Relaxed surfaces of TiW3B4 (Pmm2)

Miller indices refer to the conventional cell with roughly a = 3.1 Å, b = 3.2 Å, c = 8.4 Å. A slab's termination, or an adsorbate's site, needn't be the most stable one. Unless it was free, the lattice is the bulk crystal's, which may come from another functional.

A (011) slab (12 B, 3 Ti and 9 W atoms), relaxed in RPBE with the first 12 atoms held:
24
Lattice="3.106 0 0 0 9.0604 0 0 0 22.8731" pbc="T T F"
Ti 0 1.134 6.158
W 0 5.682 6.297
W 1.553 3.361 7.065
W 1.553 7.842 7.071
B 1.553 1.032 7.847
B 1.553 5.541 7.886
B 0 0.073 8.203
B 0 4.517 8.253
Ti 0 2.261 9.128
W 0 6.811 9.12
W 1.553 4.495 9.997
W 1.553 9.033 9.994
B 1.553 2.161 10.914
B 1.553 6.686 10.914
B 0 1.22 11.278
B 0 5.716 11.278
Ti 0 3.438 12.112
W 0 7.959 12.088
W 1.553 1.101 13.036
W 1.553 5.638 13.018
B 1.553 3.219 13.84
B 1.553 7.767 13.84
B 0 2.401 14.069
B 0 6.944 14.069

A (011) slab with O added as an adsorbate (24 B, 1 O, 6 Ti and 18 W atoms), relaxed in RPBE with the first 24 atoms held:
49
Lattice="6.2119 0 0 0 9.0604 0 0 0 22.8731" pbc="T T F"
B 0 2.393 6.326
B 3.106 2.393 6.326
B 0 6.94 6.321
B 3.106 6.94 6.321
B 1.553 7.763 6.55
B 4.659 7.763 6.55
B 1.553 3.212 6.551
B 4.659 3.212 6.551
W 1.553 1.101 7.372
W 4.659 1.101 7.372
W 1.553 5.639 7.378
W 4.659 5.639 7.378
Ti 0 3.438 8.277
Ti 3.106 3.438 8.277
W 0 7.958 8.299
W 3.106 7.958 8.299
B 0 1.23 9.14
B 3.106 1.23 9.14
B 0 5.71 9.12
B 3.106 5.71 9.12
B 1.553 2.181 9.499
B 4.659 2.181 9.499
B 1.553 6.699 9.495
B 4.659 6.699 9.495
W 1.553 4.501 10.394
W 4.659 4.496 10.389
W 1.553 9.037 10.426
W 4.659 9.037 10.433
Ti 3.108 2.261 11.288
Ti 6.21 2.261 11.288
W 0.007 6.821 11.263
W 3.099 6.821 11.263
B 0.009 4.525 12.134
B 3.097 4.525 12.134
B 3.114 0.072 12.208
B 6.204 0.072 12.208
B 1.553 1.011 12.517
B 1.553 5.532 12.514
B 4.659 5.546 12.487
B 4.659 1.032 12.576
W 4.659 3.375 13.306
W 1.553 7.837 13.311
W 4.659 7.828 13.339
W 1.553 3.369 13.375
W 3.126 5.704 14.095
W 6.192 5.704 14.094
Ti 0.053 1.178 14.282
Ti 3.053 1.179 14.282
O 1.553 2.08 15.136
